Relaxed structures from a DFT study of interstitial H near the interface of SiO2 on Si0.75Ge0.25(110) strained to Si

They can include metastable forms and reference structures, such as a clean host or a free molecule. Learned potentials proposed many of the starting structures, and made any amorphous part.

A periodic cell (Ge24H7O73Si128, net moment 1 μB), relaxed in r2SCAN:
232
Lattice="10.8886 0 0 0 11.5491 0 -0.1192 0.8476 31.2664" pbc="T T T"
H 9.498 4.767 0.046
Si 8.388 5.689 0.46
Si 1.506 0.332 0.624
Si 7.936 2.126 0.65
Si 1.498 4.099 0.57
Si 2.834 6.04 0.694
Si 1.452 7.91 0.659
Si 2.734 9.882 0.708
Si 6.641 0.172 0.833
Si 2.906 2.213 0.796
Si 6.701 4.117 0.848
Si 6.776 7.95 0.808
Si 8.103 9.889 0.773
Si 0.007 0.318 2.503
Si 9.497 2.222 2.467
Si 0.005 4.152 2.481
Si 9.485 6.077 2.552
Ge 0.025 7.978 2.592
Si 9.537 9.939 2.619
Si 4.027 6.05 2.713
Si 4.012 9.892 2.685
Si 5.366 0.237 2.771
Si 4.074 2.185 2.793
Ge 5.419 4.14 2.812
Ge 5.431 7.968 2.761
Si 1.253 0.273 4.533
Si 8.163 2.205 4.472
Si 1.292 4.16 4.495
Si 8.195 6.071 4.547
Si 6.79 0.298 4.617
Ge 2.629 2.201 4.645
Si 2.671 6.052 4.608
Si 1.311 7.955 4.624
Ge 2.668 9.902 4.634
Ge 8.186 9.914 4.603
Si 6.861 4.144 4.671
Si 6.816 7.963 4.678
Si 10.862 0.252 6.504
Ge 9.474 2.177 6.481
Ge -0.012 4.157 6.501
Si 4.082 6.054 6.51
Si 9.506 6.097 6.495
Si 5.463 0.269 6.562
Ge 4.079 2.217 6.599
Si 5.471 4.154 6.562
Si -0.019 7.991 6.561
Si 5.428 7.988 6.575
Si 4.083 9.915 6.573
Si 9.517 9.9 6.58
Ge 8.128 6.073 8.443
Ge 1.344 0.281 8.475
Si 6.795 0.278 8.491
Si 2.704 2.232 8.538
Si 8.132 2.201 8.469
Si 1.337 4.118 8.488
Si 6.778 4.113 8.498
Ge 2.718 6.062 8.478
Si 1.341 8.01 8.487
Si 6.752 8.018 8.525
Si 2.737 9.89 8.508
Si 8.15 9.91 8.498
Si -0.035 0.286 10.441
Si 9.49 2.202 10.397
Si -0.011 4.101 10.416
Si 4.079 6.099 10.432
Ge 9.544 6.076 10.415
Si 0.018 8.033 10.439
Si 9.514 9.914 10.417
Ge 5.409 11.83 10.447
Si 4.014 2.215 10.472
Ge 5.419 4.137 10.464
Si 5.432 8.002 10.479
Si 4.038 9.878 10.474
Si 8.133 2.209 12.325
Si 2.68 2.204 12.401
Si 1.32 4.118 12.357
Si 6.782 4.111 12.42
Ge 2.679 6.081 12.355
Ge 8.135 6.07 12.397
Si 1.31 8.037 12.414
Si 6.744 8.01 12.438
Si 2.709 9.917 12.422
Ge 8.163 9.916 12.39
Si 1.344 11.822 12.363
Si 6.777 11.851 12.404
Si 4.056 2.191 14.311
Ge 9.52 2.236 14.255
Si 5.425 4.092 14.338
Si 0.008 4.171 14.301
Ge 4.1 6.086 14.334
Si 9.529 6.083 14.319
Si 5.419 11.845 14.326
Si -0.028 8 14.361
Si 5.426 8.053 14.397
Si 4.031 9.94 14.394
Si 9.486 9.885 14.379
Ge 0.015 11.801 14.352
Si 1.455 4.12 16.159
Ge 8.076 6.077 16.209
Si 2.776 2.189 16.269
Ge 8.2 2.215 16.273
Si 6.737 4.113 16.277
Si 2.726 6.056 16.266
Si 8.079 9.931 16.266
Si 6.754 11.85 16.258
Si 1.349 11.87 16.342
Ge 1.306 7.995 16.37
Si 6.691 8.043 16.392
Si 2.709 9.946 16.383
Si 0.185 4.218 18.075
Si 9.515 5.965 18.065
Si 4.109 2.206 18.223
Si 9.663 2.349 18.182
Si 5.437 4.136 18.248
Si 4.03 6.019 18.205
Si 9.408 9.993 18.177
Si 5.452 11.826 18.215
Si 10.665 7.999 18.258
Si -0.037 11.835 18.27
Si 5.283 7.975 18.365
Si 4 10.004 18.386
H 3.185 2.189 19.397
O 8.615 2.775 19.384
O 8.598 5.53 19.372
O 1.042 4.365 19.494
O 6.44 11.771 19.535
O 6.38 4.137 19.611
O 3.087 6.035 19.556
O 8.521 10.127 19.568
O 0.851 11.61 19.64
O 6.09 7.708 19.799
O 3.127 10.304 19.767
Si 7.961 4.151 19.944
Si 1.906 5.373 20.43
Si 0.277 7.956 20.539
Si 7.424 10.894 20.467
Si 1.774 10.678 20.594
O 1 6.575 21.021
O 1.083 9.281 21.017
H 9.84 7.999 21.185
Si 6.099 8.23 21.325
O 6.635 9.757 21.307
O 8.283 4.14 21.502
O 8.092 11.925 21.516
O 2.519 4.548 21.663
O 4.62 8.259 22.004
O 1.971 11.497 21.964
O 6.984 7.251 22.285
O 3.115 2.139 22.582
O 4.973 4.023 22.569
Si 3.377 3.728 22.728
Si 8.746 4.638 22.946
Si 7.714 0.873 23.008
O 6.62 2.054 23.009
O 9.197 6.202 22.99
Si 2.103 1.021 23.163
O 9.993 3.767 23.461
Si 8.109 7.313 23.465
O 0.729 1.733 23.648
Si 6.103 3.46 23.6
Si 4.444 8.377 23.613
O 8.421 8.907 23.649
O 9.051 1.319 23.768
O 7.392 4.415 23.829
O 7.03 11.206 23.792
O 3.205 9.319 23.999
Si 10.227 2.333 24.183
O 4.117 6.9 24.215
O 5.823 8.963 24.247
O 2.949 4.1 24.255
Si 7.233 9.748 24.41
O 2.709 11.825 24.472
H 0.374 9.274 24.845
O 0.794 10.136 24.847
O 5.358 3.326 25.042
O 7.83 6.878 25.019
Si 2.395 10.318 24.985
Si 3.903 3.84 25.548
Si 3.589 6.731 25.743
O 10.122 2.576 25.791
O 1.98 6.979 25.826
O 7.596 9.953 25.972
O 10.269 7.22 26.152
O 9.086 4.935 26.349
O 3.989 5.269 26.313
Si 8.793 6.524 26.275
H 6.657 0.728 26.5
O 3.273 2.702 26.487
O 2.871 10.088 26.523
O 4.328 7.886 26.583
Si 0.8 7.067 26.927
Si 9.473 3.486 26.963
Si 6.773 10.91 27.007
O 5.322 10.275 27.227
Si 4.056 9.308 27.303
O 8.129 2.872 27.642
O 8.042 7.091 27.583
O 1.41 1.327 27.791
Si 2.682 2.308 27.924
O 0.873 5.789 27.885
O 1.048 8.332 27.891
O 10.501 3.605 28.212
O 7.505 10.911 28.449
O 9.896 12.061 28.547
O 2.211 3.664 28.676
O 9.717 9.458 28.676
O 3.792 1.535 28.817
Si 0.825 4.483 28.811
Si 7.324 6.628 28.945
O 3.826 8.919 28.865
Si 7.484 3.422 29.026
O 7.492 5.031 29.022
O 5.761 7.056 28.954
Si 0.57 12.152 28.961
O 5.945 2.952 29.11
Si 0.384 9.21 29.055
O 1.139 10.642 29.14
Si 8.966 10.836 29.079
Si 4.712 7.943 29.817
Si 4.823 2.12 29.914
O 8.052 7.307 30.236
O 8.325 2.908 30.325
O 0.695 1.362 30.39
O 0.613 4.866 30.364
O 0.474 8.535 30.522
O 3.713 6.969 30.636
O 8.909 10.912 30.69
O 5.54 0.937 30.755
O 5.577 8.856 30.837
H 3.574 10.735 30.843
O 3.991 3.073 30.922
H 5.612 5.061 30.997

A periodic cell (Ge24H7O73Si128, charge +1), relaxed in r2SCAN:
232
Lattice="10.8886 0 0 0 11.5491 0 -0.1192 0.8476 31.2664" pbc="T T T"
Si 8.493 5.468 0.444
Si 1.507 0.332 0.604
Si 1.502 4.079 0.561
Si 1.45 7.901 0.619
Si 7.96 2.078 0.666
Si 2.823 6.023 0.694
Si 2.725 9.876 0.68
Si 2.913 2.201 0.796
Si 6.592 8.264 0.775
Si 8.176 9.957 0.75
Si 6.606 0.167 0.854
Si 6.695 4.045 0.87
Si 0.026 0.304 2.496
Si 9.505 2.196 2.484
Si 0.012 4.128 2.477
Si 9.488 6.063 2.517
Ge 0.042 7.954 2.564
Si 9.562 9.921 2.626
Si 4.003 6.012 2.71
Si 3.982 9.892 2.672
Si 5.354 0.22 2.794
Si 4.059 2.168 2.802
Ge 5.417 4.114 2.829
Ge 5.397 7.938 2.775
Si 1.257 0.255 4.533
Si 8.165 2.187 4.481
Si 1.288 4.145 4.499
Si 8.199 6.046 4.521
Si 6.791 0.283 4.627
Si 2.671 6.035 4.62
Si 1.303 7.932 4.618
Ge 2.664 9.874 4.64
Ge 8.189 9.903 4.597
Ge 2.625 2.185 4.656
Si 6.862 4.126 4.68
Si 6.83 7.948 4.664
Si -0.024 0.233 6.505
Ge 9.478 2.161 6.488
Ge -0.014 4.144 6.505
Si 4.085 6.039 6.518
Si 9.503 6.082 6.482
Si 5.461 0.255 6.569
Ge 4.081 2.204 6.606
Si 5.473 4.141 6.571
Si -0.021 7.973 6.558
Si 5.432 7.972 6.566
Si 4.086 9.897 6.575
Si 9.519 9.883 6.579
Ge 8.129 6.06 8.436
Ge 1.346 0.268 8.477
Si 6.795 0.266 8.498
Si 2.703 2.22 8.543
Si 8.134 2.187 8.476
Si 1.339 4.108 8.491
Si 6.781 4.1 8.505
Ge 2.721 6.051 8.485
Si 1.342 7.997 8.486
Si 6.756 8.005 8.52
Si 2.738 9.876 8.51
Si 8.15 9.898 8.497
Si 9.493 2.192 10.404
Si -0.01 4.091 10.418
Si 4.082 6.089 10.439
Ge 9.547 6.067 10.411
Si 0.02 8.024 10.439
Si 9.516 9.904 10.417
Si -0.033 11.824 10.444
Si 4.016 2.206 10.476
Ge 5.421 4.127 10.47
Si 5.434 7.992 10.477
Si 4.04 9.868 10.476
Ge 5.41 11.82 10.453
Si 8.137 2.201 12.333
Si 2.681 2.197 12.404
Si 1.322 4.111 12.359
Si 6.787 4.103 12.425
Ge 2.681 6.074 12.36
Ge 8.137 6.063 12.393
Si 1.312 8.03 12.414
Si 6.748 8.003 12.437
Si 2.711 9.91 12.426
Ge 8.165 9.909 12.39
Si 1.347 11.815 12.366
Si 6.781 11.844 12.41
Si 4.059 2.186 14.314
Ge 9.522 2.231 14.267
Si 5.428 4.087 14.343
Si 0.011 4.166 14.304
Ge 4.105 6.082 14.337
Si 9.533 6.079 14.314
Si 5.421 11.84 14.33
Si -0.024 7.995 14.362
Si 5.428 8.05 14.399
Si 4.034 9.936 14.398
Si 9.49 9.88 14.379
Ge 0.019 11.796 14.357
Si 1.462 4.118 16.16
Ge 8.078 6.076 16.199
Si 2.781 2.186 16.273
Ge 8.197 2.212 16.285
Si 6.739 4.113 16.282
Si 2.735 6.054 16.27
Si 8.079 9.929 16.263
Si 6.752 11.845 16.265
Si 1.356 11.868 16.346
Ge 1.315 7.993 16.369
Si 6.693 8.04 16.395
Si 2.716 9.943 16.39
Si 0.187 4.221 18.071
Si 9.522 5.972 18.051
Si 4.113 2.204 18.229
Si 9.664 2.355 18.193
Si 4.037 6.019 18.213
Si 9.413 9.994 18.171
Si 5.451 11.821 18.229
Si 5.443 4.135 18.258
Si 10.672 8.003 18.253
Si -0.039 11.839 18.27
Si 5.295 7.971 18.381
Si 4 9.996 18.403
O 8.592 5.545 19.349
H 3.182 2.191 19.398
O 8.633 2.789 19.407
O 1.04 4.37 19.491
O 6.447 11.769 19.543
O 6.388 4.137 19.618
O 3.085 6.04 19.556
O 8.525 10.12 19.561
O 0.847 11.61 19.641
O 6.109 7.704 19.812
O 3.112 10.288 19.778
Si 7.971 4.171 19.946
Si 1.904 5.377 20.428
Si 0.267 7.953 20.538
Si 7.437 10.891 20.467
Si 1.76 10.675 20.599
O 0.999 6.577 21.022
O 1.051 9.287 21.04
H 9.825 7.982 21.176
Si 6.112 8.233 21.337
O 6.656 9.757 21.319
O 8.303 4.204 21.502
O 8.118 11.919 21.513
O 2.515 4.548 21.658
O 4.624 8.275 21.996
O 1.941 11.494 21.975
O 6.978 7.266 22.329
O 3.124 2.138 22.569
O 4.977 4.031 22.553
Si 3.383 3.73 22.715
Si 7.729 0.887 22.994
O 6.652 2.081 22.971
Si 8.751 4.674 22.958
O 9.194 6.237 23.059
Si 2.104 1.034 23.159
O 9.993 3.788 23.464
Si 8.089 7.334 23.524
Si 6.116 3.473 23.577
Si 4.433 8.393 23.6
O 0.737 1.753 23.654
O 8.403 8.93 23.698
O 9.068 1.323 23.763
O 7.391 4.439 23.828
O 7.028 11.239 23.793
O 3.184 9.329 23.972
Si 10.23 2.354 24.178
O 2.96 4.096 24.245
O 4.117 6.913 24.2
H 0.362 9.694 24.218
O 5.793 9.004 24.257
Si 7.205 9.785 24.425
O 2.698 11.823 24.464
O 5.375 3.318 25.02
O 0.81 9.987 25.014
Si 2.395 10.316 24.986
O 7.789 6.908 25.084
Si 3.927 3.841 25.527
Si 3.587 6.726 25.723
O 10.115 2.593 25.788
O 1.981 6.96 25.815
O 7.54 10.001 25.994
O 10.248 7.199 26.16
O 4.013 5.27 26.293
Si 8.774 6.533 26.317
O 9.034 4.938 26.375
H 6.477 0.73 26.514
O 3.311 2.702 26.477
O 2.905 10.125 26.518
O 4.32 7.883 26.572
Si 0.793 7.09 26.898
Si 9.47 3.496 26.963
Si 6.709 10.933 27.038
Si 4.029 9.286 27.312
O 5.328 10.206 27.388
O 8.142 2.87 27.667
O 8.088 7.095 27.678
O 1.437 1.341 27.772
Si 2.706 2.325 27.907
O 0.885 5.835 27.902
O 1.027 8.367 27.853
O 10.516 3.628 28.198
O 7.509 11.015 28.445
O 9.923 12.102 28.504
O 2.232 3.685 28.654
O 9.694 9.496 28.686
O 3.8 1.544 28.819
Si 0.844 4.505 28.787
O 3.724 8.841 28.856
Si 0.592 12.173 28.936
Si 7.501 3.415 29.047
Si 7.327 6.627 29.011
O 5.769 7.067 28.974
Si 0.371 9.23 29.026
Si 8.976 10.902 29.041
O 5.961 2.951 29.136
O 7.51 5.029 29.092
O 1.136 10.656 29.134
Si 4.671 7.926 29.792
Si 4.829 2.119 29.917
O 8.339 2.878 30.344
O 0.705 1.376 30.372
O 0.632 4.855 30.353
O 7.966 7.274 30.393
O 0.466 8.536 30.49
O 3.761 6.941 30.683
O 8.932 11.008 30.662
O 5.533 0.924 30.763
O 5.528 8.934 30.759
H 3.571 10.736 30.822
O 4.006 3.071 30.934
H 5.643 5.03 30.994
H 9.444 5.428 31.199

A periodic cell (Ge24H7O73Si128, charge -1), relaxed in r2SCAN:
232
Lattice="10.8886 0 0 0 11.5491 0 -0.1192 0.8476 31.2664" pbc="T T T"
H 9.622 5.329 0.116
Si 8.297 5.997 0.449
Si 1.523 0.331 0.648
Si 7.948 2.17 0.645
Si 1.475 4.103 0.6
Si 2.825 6.041 0.713
Si 1.43 7.902 0.693
Si 2.732 9.869 0.741
Si 6.66 0.215 0.847
Si 2.907 2.232 0.814
Si 6.817 4.208 0.837
Si 6.845 7.886 0.766
Si 8.059 9.897 0.786
Si 0.008 0.302 2.516
Si 9.512 2.212 2.47
Si 10.874 4.164 2.508
Si 9.405 6.03 2.608
Ge 10.863 7.927 2.615
Si 9.531 9.924 2.614
Si 4.061 6.062 2.71
Ge 5.487 7.972 2.728
Si 4.049 9.881 2.695
Si 5.373 0.254 2.779
Si 4.108 2.214 2.795
Ge 5.477 4.164 2.783
Si 1.276 0.274 4.532
Si 8.168 2.21 4.473
Si 1.303 4.167 4.495
Si 6.798 0.301 4.625
Ge 2.645 2.215 4.641
Si 2.686 6.058 4.599
Si 8.216 6.07 4.632
Si 1.316 7.957 4.613
Ge 2.683 9.899 4.633
Ge 8.19 9.912 4.606
Si 6.87 4.153 4.686
Si 6.825 7.956 4.685
Si -0.014 0.255 6.5
Ge 9.487 2.182 6.479
Ge 0.001 4.164 6.508
Si 4.089 6.055 6.508
Si 5.469 0.27 6.568
Ge 4.083 2.215 6.605
Si 5.473 4.151 6.567
Si 9.518 6.102 6.556
Si -0.004 7.994 6.564
Si 5.435 7.99 6.577
Si 4.09 9.915 6.579
Si 9.528 9.902 6.578
Ge 1.349 0.282 8.477
Si 6.805 0.279 8.493
Si 2.709 2.231 8.544
Si 8.141 2.203 8.466
Si 1.345 4.118 8.494
Si 6.785 4.114 8.502
Ge 2.725 6.064 8.477
Ge 8.136 6.074 8.484
Si 1.349 8.013 8.492
Si 6.76 8.019 8.529
Si 2.745 9.893 8.514
Si 8.16 9.911 8.498
Si -0.031 0.286 10.442
Si 9.494 2.204 10.396
Si -0.005 4.101 10.422
Si 4.085 6.1 10.431
Ge 9.55 6.077 10.446
Si 0.024 8.034 10.445
Si 9.519 9.914 10.42
Ge 5.416 11.83 10.447
Si 4.019 2.214 10.476
Ge 5.424 4.137 10.465
Si 5.438 8.003 10.481
Si 4.044 9.88 10.478
Si 8.135 2.209 12.321
Si 2.684 2.203 12.405
Si 1.325 4.118 12.361
Si 6.783 4.111 12.423
Ge 2.683 6.081 12.353
Ge 8.138 6.069 12.419
Si 1.314 8.037 12.418
Si 6.747 8.008 12.441
Si 2.713 9.918 12.424
Ge 8.166 9.915 12.391
Si 1.347 11.821 12.363
Si 6.78 11.851 12.405
Ge 9.523 2.236 14.247
Si 4.057 2.188 14.315
Si 5.426 4.089 14.341
Si 0.01 4.17 14.305
Ge 4.1 6.084 14.335
Si 9.53 6.081 14.337
Ge 0.016 11.799 14.349
Si 5.421 11.843 14.325
Si -0.026 7.998 14.364
Si 5.426 8.051 14.396
Si 4.033 9.939 14.395
Si 9.487 9.883 14.381
Si 1.452 4.116 16.164
Ge 8.076 6.072 16.225
Si 2.774 2.186 16.271
Ge 8.204 2.212 16.262
Si 6.738 4.108 16.279
Si 2.723 6.052 16.264
Si 8.079 9.928 16.267
Si 6.757 11.848 16.254
Si 1.347 11.867 16.34
Ge 1.305 7.992 16.372
Si 6.69 8.04 16.389
Si 2.707 9.945 16.38
Si 0.187 4.211 18.082
Si 9.512 5.955 18.08
Si 4.107 2.203 18.222
Si 9.664 2.339 18.17
Si 5.435 4.133 18.246
Si 4.025 6.015 18.201
Si 9.405 9.987 18.18
Si 5.453 11.826 18.208
Si 5.273 7.975 18.35
Si 10.661 7.993 18.26
Si -0.037 11.827 18.266
Si 3.999 10.006 18.377
H 3.189 2.182 19.401
O 8.597 2.755 19.358
O 8.606 5.512 19.394
O 1.044 4.355 19.503
O 6.44 11.774 19.529
O 6.375 4.135 19.612
O 3.086 6.029 19.555
O 8.518 10.124 19.571
O 0.852 11.605 19.636
O 6.076 7.709 19.784
O 3.134 10.307 19.763
Si 7.957 4.128 19.941
Si 1.907 5.37 20.433
Si 0.278 7.953 20.538
Si 7.416 10.893 20.464
Si 1.778 10.674 20.589
O 0.999 6.571 21.018
O 1.093 9.274 21.008
H 9.845 8.006 21.189
Si 6.087 8.227 21.311
O 6.614 9.757 21.292
O 8.284 4.073 21.497
O 8.081 11.921 21.517
O 2.522 4.556 21.672
O 4.618 8.241 22.007
O 1.972 11.489 21.959
O 6.996 7.241 22.236
O 3.099 2.138 22.562
O 4.97 4.008 22.573
Si 3.373 3.722 22.733
Si 8.747 4.607 22.93
O 9.203 6.171 22.916
Si 7.703 0.853 23.016
O 6.599 2.025 23.029
Si 2.099 1.016 23.157
Si 8.13 7.294 23.406
O 9.995 3.749 23.462
O 0.718 1.713 23.639
Si 6.098 3.442 23.608
Si 4.446 8.36 23.619
O 8.434 8.888 23.609
O 9.04 1.307 23.772
O 7.394 4.391 23.814
O 7.03 11.17 23.782
O 3.233 9.335 24.006
Si 10.222 2.315 24.189
O 4.079 6.89 24.212
O 5.844 8.915 24.236
O 2.945 4.077 24.262
Si 7.249 9.712 24.399
O 2.718 11.831 24.462
O 0.812 10.144 24.831
O 7.849 6.836 24.941
H 0.371 9.303 24.972
Si 2.411 10.328 24.992
O 5.355 3.325 25.051
Si 3.898 3.83 25.561
Si 3.555 6.723 25.746
O 10.124 2.554 25.793
O 1.944 6.948 25.836
O 7.623 9.92 25.955
Si 8.765 6.494 26.235
O 10.238 7.211 26.167
O 9.087 4.909 26.317
O 3.975 5.265 26.311
O 3.274 2.694 26.503
O 2.881 10.108 26.528
H 6.673 12.239 26.461
O 4.292 7.888 26.565
Si 0.77 7.063 26.947
Si 9.465 3.47 26.962
Si 6.794 10.88 26.991
O 5.344 10.24 27.2
Si 4.055 9.305 27.309
O 7.911 7.058 27.464
O 8.124 2.845 27.63
O 1.396 1.34 27.802
Si 2.669 2.317 27.945
O 0.834 5.81 27.933
O 1.038 8.351 27.872
O 10.491 3.606 28.208
O 7.517 10.907 28.431
O 9.895 12.066 28.572
O 2.196 3.686 28.67
O 9.726 9.468 28.684
O 3.768 1.542 28.845
Si 0.799 4.485 28.838
O 7.452 5.013 28.942
Si 7.254 6.611 28.867
O 5.679 7.01 28.915
O 3.82 8.926 28.864
Si 7.468 3.413 29.009
Si 0.57 12.157 28.982
O 5.933 2.927 29.096
Si 0.392 9.217 29.063
O 1.149 10.649 29.137
Si 8.965 10.837 29.1
Si 4.7 7.935 29.822
Si 4.81 2.133 29.935
O 8.028 7.331 30.062
O 8.321 2.926 30.309
O 0.712 1.362 30.408
O 0.583 4.834 30.394
O 0.5 8.541 30.522
O 3.674 6.982 30.635
O 8.888 10.918 30.703
O 5.522 0.962 30.789
O 5.578 8.839 30.827
O 3.978 3.107 30.921
H 3.557 10.703 30.863
H 5.678 5.077 31.019

A periodic cell (Ge24H7O73Si128, charge +1), relaxed in r2SCAN:
232
Lattice="10.8886 0 0 0 11.5491 0 -0.1192 0.8476 31.2664" pbc="T T T"
Si 1.507 4.112 0.518
Si 1.509 0.336 0.595
Si 7.994 2.215 0.616
Si 8 6.041 0.619
Si 1.478 7.903 0.638
Si 2.875 6.043 0.652
Si 2.732 9.89 0.677
Si 2.897 2.226 0.754
Si 6.681 4.136 0.833
Si 6.692 7.949 0.825
Si 8.287 9.645 0.815
Si 6.44 0.508 0.935
H 7.277 10.778 1.277
Si 0.042 4.12 2.449
Si 0.042 0.311 2.492
Si 9.518 2.2 2.461
Si 9.511 6.016 2.467
Ge 0.094 7.897 2.599
Si 4.023 6.07 2.699
Si 3.973 9.912 2.676
Si 9.659 9.883 2.66
Si 3.976 2.256 2.808
Ge 5.405 4.147 2.813
Ge 5.401 8.016 2.793
Si 5.236 0.312 2.869
Si 1.246 0.275 4.548
Si 8.168 2.206 4.462
Si 1.272 4.181 4.506
Si 8.211 6.045 4.494
Si 6.794 0.303 4.611
Si 2.694 6.041 4.617
Si 1.332 7.931 4.649
Ge 2.653 9.903 4.64
Ge 8.189 9.901 4.578
Ge 2.585 2.226 4.684
Si 6.859 4.137 4.66
Si 6.834 7.944 4.667
Si 10.853 0.25 6.511
Ge 9.471 2.178 6.482
Ge 10.861 4.167 6.508
Si 4.098 6.04 6.517
Si 9.49 6.098 6.478
Si 5.47 0.259 6.564
Ge 4.086 2.211 6.6
Si 5.483 4.144 6.565
Si 5.443 7.974 6.571
Si 10.862 7.985 6.562
Si 4.092 9.902 6.565
Si 9.511 9.898 6.572
Ge 8.123 6.068 8.436
Ge 1.348 0.271 8.474
Si 6.796 0.27 8.497
Si 2.706 2.223 8.538
Si 8.132 2.192 8.473
Si 1.34 4.112 8.485
Si 6.782 4.103 8.504
Ge 2.722 6.055 8.479
Si 1.341 8.001 8.486
Si 6.751 8.011 8.529
Si 2.742 9.879 8.502
Si 8.149 9.902 8.497
Si 9.496 2.19 10.398
Si -0.007 4.09 10.415
Si 4.079 6.089 10.437
Ge 9.548 6.065 10.408
Si 0.022 8.022 10.441
Si 9.518 9.902 10.415
Si -0.03 11.822 10.443
Si 4.014 2.205 10.473
Ge 5.419 4.127 10.466
Si 5.43 7.992 10.482
Si 4.037 9.868 10.473
Ge 5.408 11.819 10.45
Si 8.137 2.195 12.326
Si 2.681 2.19 12.402
Si 1.323 4.105 12.358
Si 6.786 4.097 12.419
Ge 2.681 6.067 12.361
Ge 8.137 6.056 12.392
Si 1.313 8.022 12.416
Si 6.748 7.996 12.437
Si 2.71 9.903 12.423
Ge 8.165 9.902 12.388
Si 1.347 11.808 12.366
Si 6.781 11.837 12.405
Si 4.06 2.174 14.311
Ge 9.523 2.22 14.259
Si 5.429 4.075 14.339
Si 0.011 4.154 14.302
Ge 4.104 6.069 14.34
Si 9.533 6.066 14.316
Si 5.422 11.828 14.327
Si -0.025 7.983 14.362
Si 5.43 8.036 14.397
Si 4.035 9.922 14.393
Si 9.489 9.868 14.379
Ge 0.018 11.784 14.355
Si 1.459 4.101 16.16
Ge 8.082 6.056 16.206
Si 2.779 2.17 16.268
Ge 8.204 2.195 16.279
Si 6.743 4.093 16.276
Si 2.729 6.037 16.272
Si 8.083 9.912 16.266
Si 6.758 11.83 16.259
Si 1.355 11.85 16.344
Ge 1.309 7.975 16.372
Si 6.697 8.021 16.39
Si 2.713 9.925 16.38
Si 0.191 4.197 18.079
Si 9.521 5.943 18.065
Si 4.112 2.182 18.222
Si 9.669 2.327 18.19
Si 5.442 4.11 18.247
Si 4.035 5.992 18.213
Si 9.414 9.972 18.179
Si 5.452 11.8 18.216
Si 10.669 7.977 18.261
Si -0.031 11.813 18.275
Si 5.292 7.947 18.366
Si 4.006 9.973 18.383
H 3.185 2.168 19.394
O 8.626 2.755 19.395
O 8.598 5.508 19.367
O 1.048 4.341 19.497
O 6.437 11.741 19.536
O 6.383 4.109 19.609
O 3.103 5.996 19.57
O 8.524 10.104 19.567
O 0.86 11.585 19.642
O 6.11 7.681 19.795
O 3.129 10.266 19.762
Si 7.963 4.131 19.946
Si 1.914 5.342 20.439
Si 0.283 7.928 20.543
Si 7.426 10.868 20.467
Si 1.782 10.648 20.593
O 1.012 6.55 21.025
O 1.082 9.257 21.025
H 9.846 7.964 21.191
Si 6.11 8.199 21.321
O 6.646 9.727 21.312
O 8.274 4.133 21.507
O 8.09 11.905 21.513
O 2.511 4.512 21.678
O 4.625 8.222 21.989
O 1.995 11.465 21.961
O 6.986 7.224 22.297
O 3.133 2.107 22.61
O 4.968 4.007 22.59
Si 3.375 3.7 22.746
Si 7.711 0.851 23.004
O 6.618 2.032 23.016
Si 8.743 4.613 22.954
O 9.195 6.176 23.024
Si 2.112 0.985 23.165
O 9.992 3.736 23.457
Si 8.101 7.285 23.486
O 0.731 1.697 23.626
Si 6.102 3.435 23.612
Si 4.442 8.346 23.593
O 8.418 8.878 23.67
O 9.048 1.29 23.772
O 7.392 4.387 23.844
O 7.027 11.183 23.786
O 3.193 9.28 23.97
Si 10.235 2.299 24.165
O 4.123 6.874 24.215
O 5.811 8.944 24.237
O 2.944 4.071 24.277
Si 7.222 9.727 24.405
O 2.689 11.78 24.486
H 0.383 9.207 24.645
O 0.774 10.062 24.838
O 7.818 6.859 25.049
Si 2.374 10.262 24.964
O 5.358 3.297 25.059
Si 3.908 3.823 25.562
O 10.156 2.536 25.78
Si 3.624 6.721 25.751
O 2.026 7.018 25.871
O 7.561 9.943 25.976
O 10.3 7.15 26.093
O 9.076 4.882 26.323
O 4 5.255 26.326
Si 8.821 6.477 26.262
H 6.619 0.743 26.422
O 3.28 2.704 26.534
O 2.841 10.006 26.506
O 4.407 7.862 26.579
Si 9.48 3.441 26.932
Si 0.802 7.053 26.92
Si 6.73 10.938 26.961
O 5.278 10.317 27.211
Si 4.065 9.283 27.274
O 8.143 2.794 27.603
O 8.174 7.039 27.633
O 1.383 1.312 27.784
Si 2.652 2.292 27.943
O 0.902 5.76 27.864
O 0.933 8.308 27.923
O 10.479 3.594 28.206
O 7.448 10.984 28.417
O 9.861 12.079 28.541
O 2.175 3.627 28.738
Si 0.796 4.475 28.808
O 3.847 8.877 28.838
O 9.617 9.481 28.778
O 3.733 1.486 28.858
O 7.392 4.948 28.925
Si 7.468 3.35 28.961
Si 7.449 6.548 28.977
Si 0.537 12.145 28.95
O 5.943 2.832 29.054
O 5.946 7.151 29.069
Si 0.301 9.205 29.08
O 1.079 10.627 29.134
Si 8.891 10.896 29.069
Si 4.778 7.987 29.82
Si 4.806 2.081 29.897
O 8.314 2.895 30.29
O 8.342 6.97 30.284
O 0.656 1.35 30.384
O 0.54 4.893 30.356
O 3.821 6.971 30.649
O 0.414 8.556 30.559
O 8.76 11.057 30.69
O 5.544 0.946 30.816
O 5.533 9.007 30.837
H 3.571 10.751 30.814
O 4.037 3.063 30.932
H 5.61 5.023 30.966
